Relaxed point defects in CdCuAlTe3 (I-42d)

Each is one defect in a periodic cell, named by the atoms that it adds and removes. Nearby atoms may have rearranged, and its site needn't be the most stable one. Unless it was free, the lattice is the bulk crystal's, which may come from another functional.

Al in place of one Cu atom (Al17Cd16Cu15Te48, charge +2), loosely relaxed in r2SCAN:
96
Lattice="0 12.3646 0 12.3646 6.1823 0 3.0911 -3.0911 -18.7269" pbc="T T T"
Te 4.604 1.514 -16.955
Te 7.756 4.641 -16.956
Te 13.939 4.66 -16.983
Te 4.609 7.702 -16.989
Te 10.79 7.721 -16.954
Te 13.943 10.848 -16.959
Te 10.794 1.522 -16.946
Te 7.749 10.841 -16.948
Al 12.32 3.159 -15.589
Al 6.223 9.205 -15.59
Cu 3.044 0.02 -15.527
Al 6.181 3.076 -15.544
Cu 3.14 6.161 -15.533
Cu 9.273 6.181 -15.522
Al 12.366 9.286 -15.545
Cu 9.271 12.363 -15.498
Te 7.768 1.533 -14.051
Te 4.585 4.619 -14.058
Te 10.75 4.632 -14.05
Te 7.799 7.733 -14.054
Te 13.962 7.744 -14.059
Te 4.605 10.84 -14.091
Te 10.78 10.827 -14.051
Te 13.94 13.89 -14.094
Al 6.214 6.148 -12.655
Al 12.334 6.217 -12.653
Cu 3.094 3.087 -12.599
Cu 9.239 3.098 -12.598
Al 3.092 9.27 -12.573
Cu 9.307 9.266 -12.595
Al 6.217 0.036 -12.512
Al 12.33 12.325 -12.514
Te 10.771 13.933 -11.151
Te 4.602 1.57 -11.136
Te 7.732 4.636 -11.142
Te 13.911 4.643 -11.099
Te 4.633 7.713 -11.097
Te 10.81 7.723 -11.141
Te 7.772 10.79 -11.147
Te 13.943 10.785 -11.141
Cd 9.273 6.177 -9.357
Cd 3.168 0.045 -9.285
Cd 6.188 3.094 -9.342
Cd 3.01 6.124 -9.287
Cd 6.241 9.349 -9.291
Cd 12.355 9.267 -9.342
Cd 9.273 12.362 -9.331
Cd 12.3 15.37 -9.288
Te 1.525 1.517 -7.581
Te 4.658 4.665 -7.581
Te 10.833 4.672 -7.584
Te 7.717 7.69 -7.586
Te 10.836 10.842 -7.581
Te 7.713 13.89 -7.581
Te 1.531 7.702 -7.546
Te 4.655 10.841 -7.547
Al 3.091 3.092 -6.135
Cu 6.179 6.189 -6.131
Cu 12.363 6.184 -6.129
Al 3.092 9.274 -6.101
Al 9.272 9.275 -6.136
Cu 6.191 12.378 -6.12
Cu 12.354 12.356 -6.12
Al 9.273 15.459 -6.134
Te 4.639 1.5 -4.68
Te 1.546 4.687 -4.68
Te 7.724 4.694 -4.684
Te 4.642 7.672 -4.671
Te 10.819 7.677 -4.682
Te 1.54 10.875 -4.673
Te 7.73 10.873 -4.677
Te 10.816 13.86 -4.68
Al 6.184 3.096 -3.213
Cu 3.092 6.178 -3.23
Cu 9.27 6.188 -3.237
Al 6.187 9.277 -3.209
Al 12.363 9.275 -3.216
Cu 3.093 12.369 -3.234
Cu 9.27 12.373 -3.23
Al 12.362 15.452 -3.211
Te 1.564 1.52 -1.79
Te 4.625 4.666 -1.779
Te 1.559 7.692 -1.786
Te 7.747 7.701 -1.781
Te 4.62 10.85 -1.784
Te 10.806 10.854 -1.789
Te 7.741 13.885 -1.778
Te 10.796 17.029 -1.792
Cd 3.088 3.092 -0.029
Cd 6.188 6.181 -0.018
Cd 12.363 6.181 -0.048
Cd 3.11 9.248 -0.039
Cd 9.26 9.3 -0.035
Cd 6.178 12.365 -0.017
Cd 12.365 12.361 -0.014
Cd 9.275 15.459 -0.027

Al in place of one Cu atom (Al17Cd16Cu15Te48, charge +1, atomic moments summing to 0.5 μB), relaxed in r2SCAN:
96
Lattice="0 12.3646 0 12.3646 6.1823 0 3.0911 -3.0911 -18.7269" pbc="T T T"
Te 4.613 1.537 -16.963
Te 10.774 1.525 -16.976
Te 13.939 4.645 -16.955
Te 7.751 4.664 -16.968
Te 10.792 7.708 -16.967
Te 7.756 10.838 -16.966
Te 13.933 10.837 -16.958
Te 4.599 7.722 -16.949
Al 12.313 3.113 -15.568
Al 6.214 9.256 -15.554
Cu 3.067 0.023 -15.526
Al 6.187 3.101 -15.538
Cu 3.105 6.17 -15.514
Cu 9.273 6.185 -15.52
Al 12.352 9.274 -15.54
Cu 9.268 12.366 -15.509
Te 7.844 1.617 -14.074
Te 4.58 4.629 -14.05
Te 10.77 4.653 -14.055
Te 7.77 7.712 -14.054
Te 13.962 7.744 -14.059
Te 10.698 10.753 -14.074
Te 4.735 10.973 -14.094
Te 13.789 13.77 -14.1
Al 3.108 9.253 -12.689
Al 6.295 0.108 -12.556
Cu 3.094 3.086 -12.595
Cu 9.294 3.13 -12.585
Al 6.204 6.143 -12.61
Al 12.351 6.215 -12.621
Cu 9.256 9.233 -12.585
Al 12.246 12.257 -12.556
Te 13.92 10.784 -11.151
Te 4.62 1.573 -11.145
Te 7.755 4.622 -11.13
Te 13.901 4.654 -11.084
Te 10.792 7.73 -11.139
Te 7.767 10.804 -11.146
Te 10.771 13.918 -11.144
Te 4.664 7.687 -11.05
Cd 9.276 6.177 -9.35
Cd 3.162 0.038 -9.315
Cd 6.179 3.095 -9.348
Cd 3.023 6.117 -9.307
Cd 6.252 9.324 -9.299
Cd 12.364 9.255 -9.348
Cd 9.272 12.359 -9.34
Cd 12.312 15.386 -9.316
Te 1.539 1.513 -7.574
Te 4.653 4.657 -7.569
Te 10.831 4.659 -7.578
Te 1.532 7.701 -7.56
Te 7.733 7.693 -7.562
Te 4.659 10.837 -7.562
Te 10.84 10.84 -7.585
Te 7.712 13.885 -7.583
Al 3.093 3.087 -6.126
Cu 6.179 6.186 -6.13
Cu 12.366 6.177 -6.134
Al 3.093 9.273 -6.12
Al 9.288 9.277 -6.13
Cu 6.191 12.372 -6.127
Cu 12.356 12.357 -6.128
Al 9.267 15.456 -6.137
Te 4.643 1.491 -4.674
Te 1.544 4.69 -4.678
Te 7.724 4.69 -4.677
Te 4.64 7.676 -4.673
Te 10.83 7.675 -4.677
Te 1.544 10.872 -4.676
Te 7.733 10.873 -4.677
Te 10.817 13.858 -4.681
Al 6.183 3.093 -3.208
Cu 3.085 6.187 -3.23
Cu 9.272 6.189 -3.235
Al 6.186 9.279 -3.211
Al 12.368 9.275 -3.211
Cu 3.091 12.368 -3.229
Cu 9.271 12.372 -3.228
Al 12.361 15.455 -3.215
Te 1.563 1.52 -1.78
Te 4.611 4.662 -1.786
Te 1.557 7.706 -1.78
Te 7.746 7.704 -1.781
Te 10.806 10.85 -1.785
Te 4.622 10.852 -1.781
Te 7.745 13.888 -1.777
Te 10.8 17.031 -1.787
Cd 3.087 3.094 -0.016
Cd 6.168 6.185 -0.025
Cd 12.362 6.18 -0.024
Cd 3.089 9.281 -0.019
Cd 9.277 9.282 -0.021
Cd 6.185 12.367 -0.013
Cd 12.361 12.367 -0.011
Cd 9.281 15.461 -0.016

Al in place of one Cd atom (Al17Cd15Cu16Te48, charge +1), relaxed in r2SCAN:
96
Lattice="0 12.3646 0 12.3646 6.1823 0 3.0911 -3.0911 -18.7269" pbc="T T T"
Cd 6.205 -0.004 -18.688
Cd 12.344 12.368 -18.688
Te 14.012 4.57 -17.067
Te 4.539 7.796 -17.072
Te 4.614 1.537 -16.957
Te 10.768 1.547 -16.952
Te 7.728 4.674 -16.95
Te 7.782 10.815 -16.953
Te 13.935 10.824 -16.959
Te 10.82 7.687 -16.947
Cu 3.079 6.22 -15.557
Cu 3.103 -0.033 -15.549
Al 6.173 3.101 -15.507
Al 12.379 3.055 -15.524
Cu 9.272 6.181 -15.504
Al 6.169 9.309 -15.524
Al 12.374 9.264 -15.508
Cu 9.273 12.365 -15.495
Te 7.774 1.55 -14.054
Te 10.801 4.635 -14.078
Te 4.573 4.679 -14.083
Te 7.748 7.728 -14.08
Te 13.972 7.688 -14.083
Te 10.774 10.813 -14.054
Te 4.578 10.82 -14.046
Te 13.966 13.901 -14.048
Al 6.182 0.01 -12.572
Cu 3.091 3.093 -12.644
Cu 9.293 3.092 -12.616
Al 6.175 6.186 -12.575
Al 12.375 6.175 -12.574
Cu 3.093 9.264 -12.59
Cu 9.255 9.27 -12.616
Al 12.365 12.35 -12.568
Te 4.604 1.579 -11.157
Te 7.761 4.618 -11.163
Te 10.785 7.741 -11.164
Te 13.947 10.787 -11.152
Te 13.939 4.61 -11.139
Te 4.606 7.737 -11.133
Te 7.75 10.803 -11.148
Te 10.791 13.918 -11.145
Cd 3.095 0.005 -9.373
Cd 6.189 3.095 -9.37
Cd 3.094 6.162 -9.353
Cd 9.275 6.179 -9.374
Cd 6.182 9.275 -9.362
Cd 12.351 9.278 -9.373
Cd 9.264 12.365 -9.355
Cd 12.367 15.44 -9.358
Te 1.528 1.521 -7.597
Te 4.665 4.657 -7.567
Te 10.836 4.664 -7.59
Te 1.532 7.684 -7.569
Te 7.718 7.696 -7.589
Te 4.65 10.851 -7.585
Te 10.839 10.856 -7.573
Te 7.706 13.889 -7.567
Al 3.089 3.083 -6.153
Al 3.098 9.268 -6.156
Al 9.269 9.278 -6.158
Cu 6.206 6.174 -6.119
Cu 12.365 6.187 -6.144
Cu 6.161 12.375 -6.12
Cu 12.364 12.365 -6.097
Al 9.276 15.466 -6.149
Te 4.641 7.672 -4.681
Te 10.813 7.666 -4.682
Te 1.551 10.882 -4.684
Te 7.729 10.876 -4.682
Te 10.824 13.895 -4.651
Te 4.61 1.495 -4.645
Te 1.542 4.653 -4.649
Te 7.757 4.692 -4.641
Al 6.182 3.094 -3.205
Cu 3.093 6.179 -3.235
Cu 9.303 6.195 -3.183
Al 6.183 9.276 -3.226
Al 12.329 9.254 -3.204
Cu 3.06 12.362 -3.188
Cu 9.273 12.374 -3.235
Al 12.402 15.477 -3.205
Te 4.597 4.646 -1.77
Te 1.563 7.697 -1.782
Te 7.725 7.697 -1.772
Te 4.639 10.856 -1.776
Te 10.803 10.851 -1.783
Te 7.767 13.903 -1.774
Te 1.481 1.446 -1.657
Te 10.886 17.103 -1.657
Al 0 0.001 0
Cd 0.002 6.18 -0.004
Cd 6.141 6.195 -0.001
Cd 3.101 9.27 -0.039
Cd 9.269 9.28 -0.036
Cd 6.228 12.348 -0.002

Cd in place of one Cu atom (Al36Cd37Cu35Te108, charge +1), relaxed in r2SCAN:
216
Lattice="18.5468 0 0 0 18.5468 0 9.2734 9.2734 18.7269" pbc="T T T"
Cd 9.274 3.094 0.001
Cd 9.275 9.271 -0.001
Cd 9.275 15.449 0.001
Te 4.69 1.566 1.765
Te 10.84 1.564 1.783
Te 17.022 1.558 1.776
Te 1.522 4.645 1.762
Te 7.705 4.628 1.774
Te 13.878 4.627 1.778
Te 4.671 7.746 1.779
Te 10.844 7.745 1.779
Te 17.024 7.749 1.782
Te 1.525 10.799 1.774
Te 7.704 10.806 1.772
Te 13.88 10.804 1.773
Te 4.669 13.921 1.783
Te 10.842 13.92 1.779
Te 17.023 13.901 1.764
Te 1.523 16.988 1.773
Te 7.707 16.985 1.777
Te 13.859 16.985 1.762
Cu 6.199 3.098 3.23
Cu 12.358 3.1 3.228
Cu 18.51 3.142 3.187
Al 3.094 6.195 3.211
Al 9.273 6.186 3.211
Al 15.443 6.197 3.204
Cu 6.192 9.276 3.226
Cu 12.364 9.277 3.226
Cu 18.552 9.276 3.228
Al 3.104 12.348 3.203
Al 15.453 12.35 3.213
Al 9.271 12.36 3.212
Cu 18.586 15.402 3.188
Cu 6.195 15.451 3.228
Cu 12.352 15.456 3.229
Al 3.144 18.52 3.168
Al 9.272 18.547 3.213
Al 15.404 18.572 3.171
Te 16.942 16.882 4.581
Te 20.152 20.206 4.58
Te 10.864 4.64 4.681
Te 4.709 4.655 4.675
Te 17.042 4.652 4.682
Te 7.684 7.732 4.68
Te 13.856 7.733 4.683
Te 20.047 7.731 4.683
Te 4.692 10.812 4.68
Te 10.863 10.812 4.676
Te 17.05 10.812 4.682
Te 7.683 13.906 4.684
Te 13.836 13.89 4.675
Te 20.054 13.893 4.683
Te 4.703 16.999 4.686
Te 10.863 16.999 4.682
Te 7.685 20.095 4.684
Te 13.847 20.095 4.686
Al 15.396 3.155 6.121
Cu 6.199 6.194 6.137
Cu 12.346 6.198 6.128
Cu 18.546 6.194 6.13
Cu 6.2 12.346 6.128
Cu 12.35 12.348 6.134
Cu 18.554 12.347 6.129
Al 3.152 15.392 6.121
Cu 6.199 18.548 6.133
Cu 12.352 18.547 6.13
Al 3.149 3.146 6.184
Al 9.277 3.094 6.153
Al 3.098 9.272 6.153
Al 9.274 9.273 6.151
Al 15.453 9.27 6.154
Al 15.399 15.395 6.185
Al 9.273 15.451 6.153
Cd 18.546 18.544 6.205
Te 7.704 4.65 7.588
Te 13.852 4.68 7.594
Te 20.072 4.667 7.582
Te 4.668 7.711 7.588
Te 10.837 7.717 7.59
Te 17.028 7.714 7.589
Te 7.709 10.827 7.59
Te 13.88 10.829 7.587
Te 20.07 10.828 7.589
Te 4.695 13.864 7.593
Te 10.844 13.891 7.587
Te 17.024 13.873 7.58
Te 7.707 17.015 7.589
Te 13.869 17.011 7.582
Te 4.677 20.078 7.583
Te 10.843 20.075 7.588
Te 20.209 16.871 7.741
Te 16.882 20.219 7.74
Cd 9.27 6.186 9.371
Cd 15.452 6.197 9.369
Cd 21.648 6.2 9.379
Cd 6.188 9.272 9.369
Cd 12.356 9.271 9.37
Cd 18.546 9.272 9.371
Cd 15.443 12.344 9.379
Cd 21.642 12.348 9.367
Cd 9.274 12.36 9.37
Cd 12.347 15.445 9.377
Cd 18.483 15.375 9.432
Cd 6.199 15.452 9.367
Cd 9.273 18.546 9.37
Cd 15.375 18.488 9.436
Cd 21.717 18.602 9.437
Cd 6.198 21.646 9.378
Cd 12.346 21.639 9.366
Cd 18.606 21.716 9.431
Te 13.92 7.757 11.149
Te 20.105 7.756 11.15
Te 10.802 10.791 11.15
Te 16.987 10.786 11.149
Te 23.171 10.786 11.147
Te 7.746 13.931 11.149
Te 13.924 13.935 11.143
Te 10.798 16.976 11.148
Te 7.746 20.114 11.148
Te 10.798 23.159 11.147
Te 23.167 23.156 11.142
Te 7.741 7.753 11.151
Te 20.117 13.912 11.161
Te 16.986 16.976 11.161
Te 23.192 16.96 11.164
Te 13.899 20.129 11.163
Te 20.107 20.118 11.16
Te 16.975 23.179 11.163
Cu 9.27 9.273 12.604
Cu 15.449 9.273 12.602
Cu 21.638 9.272 12.602
Al 18.546 12.347 12.595
Al 12.363 12.361 12.582
Al 24.731 12.359 12.581
Cu 15.449 15.45 12.603
Cu 9.271 15.452 12.602
Cu 21.638 15.451 12.604
Al 12.349 18.543 12.595
Al 18.548 18.546 12.603
Al 24.744 18.545 12.595
Cu 9.269 21.64 12.602
Cu 15.45 21.64 12.603
Cu 21.642 21.645 12.605
Al 12.362 24.728 12.582
Al 18.548 24.741 12.596
Al 24.729 24.727 12.583
Te 10.818 7.776 14.049
Te 23.185 7.776 14.048
Te 10.819 13.956 14.047
Te 17.001 13.954 14.046
Te 23.186 13.954 14.047
Te 16.996 20.143 14.048
Te 23.186 20.139 14.046
Te 16.996 7.783 14.053
Te 7.726 10.768 14.053
Te 13.907 10.768 14.053
Te 20.096 10.76 14.058
Te 7.733 16.947 14.057
Te 20.095 16.948 14.052
Te 13.907 16.951 14.05
Te 10.812 20.144 14.053
Te 7.725 23.134 14.052
Te 13.907 23.135 14.052
Te 20.091 23.135 14.052
Cu 12.361 9.27 15.503
Cu 18.543 9.27 15.504
Cu 24.725 9.272 15.503
Al 9.273 12.365 15.514
Al 15.453 12.364 15.516
Al 21.639 12.364 15.517
Cu 12.36 15.451 15.5
Cu 18.544 15.45 15.501
Cu 24.726 15.452 15.501
Al 9.274 18.546 15.519
Al 15.453 18.545 15.519
Al 21.642 18.548 15.519
Cu 12.361 21.636 15.502
Cu 18.542 21.637 15.501
Cu 24.726 21.637 15.501
Al 9.274 24.728 15.514
Al 15.455 24.729 15.518
Al 21.641 24.73 15.516
Te 17.022 10.798 16.947
Te 10.838 16.978 16.947
Te 17.017 16.976 16.947
Te 23.199 16.973 16.949
Te 13.895 20.119 16.949
Te 20.076 20.116 16.948
Te 26.256 20.114 16.948
Te 17.015 23.159 16.949
Te 20.072 26.293 16.948
Te 10.836 10.796 16.951
Te 23.199 10.795 16.953
Te 13.896 13.938 16.95
Te 20.078 13.934 16.95
Te 26.259 13.935 16.951
Te 10.835 23.159 16.95
Te 23.197 23.157 16.95
Te 13.894 26.299 16.953
Te 26.258 26.297 16.951
Cd 9.272 9.274 18.712
Cd 21.614 9.288 18.713
Cd 12.366 12.368 18.724
Cd 24.718 12.379 18.724
Cd 15.458 15.459 18.723
Cd 21.63 15.462 18.724
Cd 27.807 15.476 18.715
Cd 12.373 18.542 18.724
Cd 24.726 18.547 18.725
Cd 9.284 21.621 18.713
Cd 15.46 21.636 18.723
Cd 21.632 21.639 18.723
Cd 12.378 24.713 18.724
Cd 24.729 24.726 18.724
Cd 15.476 27.811 18.713

Cu in place of one Cd atom (Al36Cd35Cu37Te108, charge -1), relaxed in r2SCAN:
216
Lattice="18.5468 0 0 0 18.5468 0 9.2734 9.2734 18.7269" pbc="T T T"
Cu 0 0.001 -0.001
Cd 6.158 0.006 0
Cd 12.386 0 0
Cd 15.527 3.032 0.045
Cd 9.276 3.087 0.003
Cd 12.379 6.169 0.006
Cd 18.544 6.162 0.002
Cd 3.092 9.274 0.003
Cd 9.276 9.273 0.004
Cd 15.461 9.272 0.003
Cd 0.001 12.391 -0.001
Cd 6.164 12.385 0.006
Cd 3.023 15.517 0.045
Cd 9.276 15.459 0.002
Te 17.148 1.429 1.653
Te 1.4 17.121 1.652
Te 4.65 1.568 1.782
Te 10.849 1.557 1.78
Te 1.522 4.608 1.778
Te 7.703 4.626 1.776
Te 13.905 4.606 1.769
Te 4.661 7.739 1.781
Te 10.851 7.738 1.778
Te 17.03 7.74 1.782
Te 1.52 10.811 1.773
Te 7.7 10.813 1.771
Te 13.888 10.81 1.774
Te 4.643 13.947 1.774
Te 10.847 13.927 1.782
Te 17.027 13.944 1.777
Te 7.7 16.992 1.774
Te 13.897 16.983 1.775
Cu 18.512 3.03 3.173
Cu 6.18 3.091 3.227
Cu 12.377 3.092 3.228
Al 3.082 6.172 3.205
Al 9.276 6.181 3.213
Al 15.459 6.17 3.211
Cu 6.184 9.278 3.226
Cu 12.372 9.276 3.227
Cu 18.552 9.278 3.229
Al 3.089 12.376 3.209
Al 9.272 12.368 3.211
Al 15.466 12.378 3.201
Cu 6.177 15.463 3.228
Cu 12.374 15.463 3.227
Cu 18.591 15.515 3.171
Al 3.04 18.517 3.152
Al 9.273 18.547 3.211
Al 15.508 18.577 3.151
Te 4.683 4.636 4.681
Te 10.871 4.634 4.679
Te 17.059 4.61 4.657
Te 7.681 7.73 4.68
Te 13.869 7.726 4.679
Te 20.045 7.727 4.683
Te 4.683 10.823 4.678
Te 10.868 10.82 4.678
Te 17.051 10.823 4.679
Te 7.68 13.916 4.679
Te 13.867 13.912 4.682
Te 20.037 13.933 4.659
Te 4.664 17.009 4.661
Te 10.87 17.003 4.681
Te 17.056 17.005 4.665
Te 7.679 20.093 4.683
Te 13.885 20.086 4.661
Te 20.041 20.086 4.668
Al 3.083 3.077 6.135
Al 9.277 3.088 6.149
Al 15.459 3.085 6.136
Cu 6.182 6.182 6.129
Cu 12.371 6.181 6.129
Cu 18.543 6.165 6.119
Al 3.091 9.275 6.147
Al 9.276 9.274 6.148
Al 15.462 9.273 6.147
Cu 6.182 12.369 6.129
Cu 12.369 12.367 6.13
Cu 18.553 12.378 6.123
Al 3.091 15.46 6.135
Al 9.275 15.46 6.149
Al 15.467 15.47 6.135
Cu 6.17 18.543 6.121
Cu 18.548 18.545 6.124
Cu 12.38 18.552 6.124
Te 7.703 4.648 7.584
Te 13.891 4.646 7.582
Te 20.068 4.644 7.582
Te 4.66 7.713 7.586
Te 10.847 7.713 7.583
Te 17.032 7.705 7.58
Te 7.702 10.833 7.583
Te 13.888 10.832 7.584
Te 20.065 10.837 7.582
Te 4.658 13.898 7.582
Te 10.846 13.897 7.584
Te 17.027 13.899 7.583
Te 7.697 17.018 7.582
Te 13.889 17.015 7.585
Te 20.067 17.014 7.584
Te 4.661 20.077 7.585
Te 10.852 20.074 7.583
Te 17.029 20.075 7.584
Cd 9.269 6.185 9.365
Cd 15.448 6.187 9.366
Cd 21.633 6.176 9.365
Cd 6.183 9.271 9.365
Cd 12.363 9.277 9.364
Cd 18.547 9.271 9.364
Cd 9.276 12.364 9.365
Cd 15.458 12.371 9.364
Cd 21.643 12.362 9.366
Cd 6.183 15.45 9.363
Cd 12.37 15.457 9.363
Cd 18.55 15.456 9.363
Cd 9.272 18.548 9.366
Cd 21.636 18.545 9.364
Cd 15.456 18.552 9.365
Cd 6.176 21.638 9.364
Cd 12.362 21.644 9.365
Cd 18.543 21.636 9.362
Te 7.742 7.755 11.145
Te 13.917 7.754 11.146
Te 20.112 7.755 11.148
Te 10.804 10.795 11.143
Te 16.982 10.792 11.143
Te 23.173 10.794 11.145
Te 7.742 13.931 11.144
Te 13.92 13.931 11.146
Te 20.106 13.931 11.145
Te 10.803 16.969 11.144
Te 16.986 16.975 11.143
Te 23.17 16.975 11.143
Te 7.743 20.125 11.146
Te 13.92 20.119 11.146
Te 20.105 20.118 11.146
Te 10.803 23.164 11.142
Te 16.986 23.161 11.141
Te 23.171 23.162 11.146
Cu 9.273 9.275 12.604
Cu 15.44 9.282 12.605
Cu 21.654 9.267 12.609
Al 12.36 12.363 12.592
Al 18.548 12.358 12.582
Al 24.744 12.352 12.593
Cu 9.277 15.443 12.606
Cu 15.451 15.454 12.599
Cu 21.639 15.452 12.6
Al 12.36 18.545 12.581
Al 18.546 18.545 12.581
Al 24.733 18.546 12.579
Cu 15.45 21.644 12.599
Cu 21.637 21.642 12.6
Cu 9.267 21.655 12.605
Al 12.349 24.741 12.595
Al 18.545 24.732 12.581
Al 24.733 24.73 12.592
Te 16.995 7.777 14.044
Te 20.096 10.768 14.05
Te 17 13.955 14.046
Te 23.185 13.953 14.045
Te 7.729 16.951 14.049
Te 10.816 20.144 14.044
Te 17 20.141 14.045
Te 23.185 20.141 14.045
Te 13.907 23.14 14.049
Te 10.814 7.785 14.064
Te 23.206 7.781 14.071
Te 7.734 10.766 14.064
Te 13.891 10.767 14.07
Te 10.813 13.937 14.067
Te 13.907 16.953 14.051
Te 20.092 16.952 14.052
Te 20.091 23.139 14.051
Te 7.733 23.158 14.067
Cu 18.542 9.272 15.5
Al 15.447 12.366 15.519
Al 21.652 12.353 15.526
Cu 12.36 15.447 15.502
Cu 24.731 15.448 15.502
Cu 18.544 15.451 15.504
Al 9.274 18.549 15.519
Al 15.454 18.548 15.518
Al 21.641 18.549 15.518
Cu 12.356 21.645 15.501
Cu 18.542 21.64 15.502
Cu 24.726 21.647 15.499
Al 15.444 24.741 15.526
Al 21.647 24.732 15.519
Cu 24.791 9.231 15.556
Cu 12.309 9.318 15.555
Al 9.306 12.314 15.579
Al 9.243 24.782 15.578
Te 23.199 16.975 16.949
Te 13.895 20.121 16.949
Te 17.013 10.795 16.951
Te 23.218 10.793 16.951
Te 13.878 13.918 16.959
Te 20.083 13.933 16.952
Te 26.256 13.924 16.952
Te 10.832 16.975 16.953
Te 17.013 16.975 16.954
Te 20.08 20.122 16.954
Te 26.261 20.122 16.952
Te 10.84 23.173 16.952
Te 17.012 23.162 16.952
Te 23.213 23.177 16.958
Te 13.88 26.301 16.951
Te 20.08 26.303 16.951
Te 10.707 10.675 17.077
Te 26.391 26.42 17.078
Cd 12.307 12.297 18.689
Cd 15.44 15.445 18.721
Cd 21.65 21.654 18.722
Cd 24.788 24.797 18.685
